Relaxed surfaces of HgWO4 (C2/c)

Miller indices refer to the conventional cell with roughly a = 11.3 Å, b = 6.0 Å, c = 5.1 Å, beta = 113.2°. A slab's termination, or an adsorbate's site, needn't be the most stable one. Unless it was free, the lattice is the bulk crystal's, which may come from another functional.

A (110) slab (8 Hg, 32 O and 8 W atoms), relaxed in r2SCAN+rVV10:
48
Lattice="6.4403 0 0 -2.9273 9.6395 0 0 0 25.1866" pbc="T T F"
O 2.186 5.418 7.431
O 0.485 0.33 7.591
Hg -1.094 8.476 7.84
O 5.328 2.489 8.433
O 0.454 7.3 8.382
W 1.845 6.219 8.886
W 0.103 1.431 9.027
O 3.328 7.334 9.01
O 1.637 2.435 9.063
O 0.645 4.96 9.871
O 5.363 0.201 10.028
Hg -1.389 4.835 9.991
O 2.998 4.809 10.001
O -1.646 9.502 10.173
Hg 3.336 0.116 10.288
O 0.21 2.38 10.941
W 1.877 3.46 10.876
O 1.868 7.266 10.936
W 3.568 8.217 10.98
O 3.205 2.395 11.291
O -1.644 7.03 11.337
O 1.482 4.173 12.425
O 3.262 8.964 12.536
Hg 5.555 1.929 12.619
Hg 0.773 6.685 12.568
O 0.139 9.289 12.65
O 4.846 4.44 12.761
O 1.532 1.584 13.85
O 3.123 6.219 13.895
W 2.761 0.396 14.207
O -0.322 6.234 14.246
O 4.46 1.348 14.251
W 4.451 5.154 14.311
Hg 2.992 8.497 14.898
O -1.393 8.751 15.013
Hg 1.277 3.778 15.195
O 3.33 3.805 15.185
O 0.965 8.413 15.158
O -0.757 3.654 15.316
O -1.75 6.179 16.124
O 3.001 1.28 16.177
W -0.216 7.183 16.16
W 4.483 2.395 16.3
O 5.874 1.314 16.804
O 1 6.125 16.753
Hg 0.981 0.138 17.346
O -0.598 8.283 17.596
O 4.142 3.195 17.756

A (111) slab (8 Hg, 32 O and 8 W atoms), relaxed in r2SCAN+rVV10:
48
Lattice="6.4403 0 0 -1.0586 7.8393 0 0 0 27.3144" pbc="T T F"
O 5.473 3.254 7.331
O 2.841 6.595 8.047
O -0.79 6.273 8.199
O 0.1 1.045 8.771
Hg 1.632 5.154 8.831
Hg 2.149 1.05 8.937
O 4.204 1.192 8.947
W 4.374 7.241 8.855
W 5.315 2.844 8.974
O 3.998 3.867 9.535
O 0.505 3.662 9.667
O 4.253 6.795 10.534
O 0.936 6.913 10.614
O 5.65 2.292 11.171
O 2.099 1.97 11.292
W 0.839 3.053 11.84
O 1.921 4.657 11.899
Hg 3.972 4.696 12.017
Hg 4.491 0.872 12.098
O -0.415 4.836 12.169
W 0.651 6.447 12.278
O -0.602 7.53 12.812
O 2.282 7.25 12.978
O 0.632 2.613 13.515
O 3.715 2.622 13.8
O 1.006 5.824 14.336
O 3.89 5.544 14.502
W 2.637 6.627 15.036
O 4.762 0.399 15.146
Hg -0.144 4.363 15.216
Hg 0.374 0.538 15.297
O 2.426 0.578 15.415
W 3.508 2.181 15.475
O 2.247 3.264 16.022
O 5.137 2.942 16.143
O 2.352 6.161 16.701
O 5.476 6.279 16.78
O 3.842 1.572 17.648
O 0.349 1.367 17.779
W 5.472 2.39 18.34
O 0.143 4.042 18.368
Hg 2.198 4.184 18.378
Hg 2.715 0.08 18.483
O 4.247 4.19 18.544
W 5.355 5.833 18.459
O 4.078 6.801 19.115
O 0.447 6.479 19.268
O 5.314 1.981 19.984

A (010) slab (8 Hg, 32 O and 8 W atoms), relaxed in r2SCAN+rVV10:
48
Lattice="5.1299 0 0 0.7194 10.4976 0 0 0 25.6751" pbc="T T F"
O 5.168 0.925 7.422
O 3.246 9.573 7.422
O 0.943 4.065 7.58
O 2.341 6.432 7.58
W 1.282 0 8.37
Hg 4.179 2.536 8.358
Hg 4.235 7.962 8.358
W 1.642 5.249 8.641
O 3.206 4.192 9.199
O 5.208 6.305 9.199
O 2.108 1.217 9.333
O 1.177 9.28 9.333
O 0.63 4.256 10.345
O 2.655 6.242 10.345
O 4.56 1.189 10.63
O 3.854 9.308 10.63
W 4.207 5.249 10.907
Hg 1.493 2.674 11.368
Hg 1.791 7.824 11.368
W 3.847 0 11.7
O 3.566 4.039 11.995
O 4.848 6.458 11.995
O 2.336 1.034 12.314
O 0.948 9.463 12.314
O 4.901 1.034 13.361
O 3.513 9.463 13.361
O 1.001 4.039 13.68
O 2.283 6.458 13.68
W 1.282 0 13.975
Hg 4.058 2.674 14.307
Hg 4.356 7.824 14.307
W 1.642 5.249 14.768
O 1.995 1.189 15.045
O 1.289 9.308 15.045
O 3.195 4.256 15.33
O 5.22 6.242 15.33
O 4.673 1.217 16.342
O 3.742 9.28 16.342
O 0.641 4.192 16.477
O 2.644 6.305 16.477
W 4.207 5.249 17.034
W 3.847 0 17.305
Hg 1.615 2.536 17.318
Hg 1.67 7.962 17.318
O 3.508 4.065 18.095
O 4.906 6.432 18.095
O 2.603 0.925 18.253
O 0.681 9.573 18.253

A (111) slab (12 Hg, 48 O and 12 W atoms), relaxed in r2SCAN+rVV10 with the first 24 atoms held:
72
Lattice="6.4403 0 0 -1.0586 7.8393 0 0 0 33.7372" pbc="T T F"
O 3.753 2.637 13.793
O 0.99 5.848 14.36
O 3.886 5.557 14.548
W 2.616 6.632 15.068
O 4.754 0.402 15.151
Hg 0.361 0.495 15.263
Hg -0.168 4.414 15.263
O 2.408 0.587 15.375
W 3.487 2.196 15.458
O 2.217 3.271 15.978
O 5.114 2.98 16.166
O 2.35 6.192 16.733
O 5.51 6.231 17.004
O 3.805 1.603 17.571
O 0.261 1.312 17.76
W 5.431 2.387 18.279
O 0.07 3.996 18.363
Hg 2.647 0.169 18.474
Hg 2.117 4.089 18.474
O 4.165 4.181 18.586
W 5.244 5.79 18.669
O 3.974 6.865 19.189
O 0.43 6.574 19.377
O 5.166 1.947 19.944
O 5.469 3.253 7.347
O 2.847 6.589 8.054
O -0.784 6.274 8.203
O 0.101 1.045 8.783
Hg 1.636 5.148 8.836
W 4.378 7.238 8.861
Hg 2.15 1.054 8.951
O 4.205 1.19 8.964
W 5.316 2.844 8.992
O 3.998 3.865 9.555
O 0.506 3.662 9.681
O 4.259 6.788 10.539
O 0.937 6.906 10.608
O 5.65 2.291 11.186
O 2.095 1.97 11.317
W 0.834 3.053 11.863
O 1.919 4.657 11.924
Hg 3.971 4.703 12.039
Hg 4.493 0.862 12.102
O -0.415 4.839 12.182
W 0.659 6.446 12.274
O -0.593 7.534 12.807
O 2.29 7.233 12.973
O 0.623 2.617 13.538
O 1.855 1.966 20.199
O 5.57 5.189 20.764
O 2.013 4.888 20.93
W 0.76 5.977 21.463
Hg 4.426 3.721 21.636
O 1.835 7.583 21.555
Hg 3.889 7.719 21.698
O -0.499 7.766 21.813
W 1.644 1.53 21.874
O 0.383 2.613 22.42
O 3.268 2.292 22.551
O 0.483 5.517 23.129
O 3.601 5.635 23.198
O 1.972 0.921 24.056
O 4.921 0.719 24.182
W 3.603 1.74 24.746
O 4.714 3.393 24.773
Hg 0.328 3.529 24.786
W 3.482 5.184 24.876
Hg -0.216 7.275 24.901
O 2.377 3.539 24.955
O 2.204 6.148 25.534
O 5.013 5.834 25.683
O 3.449 1.33 26.39
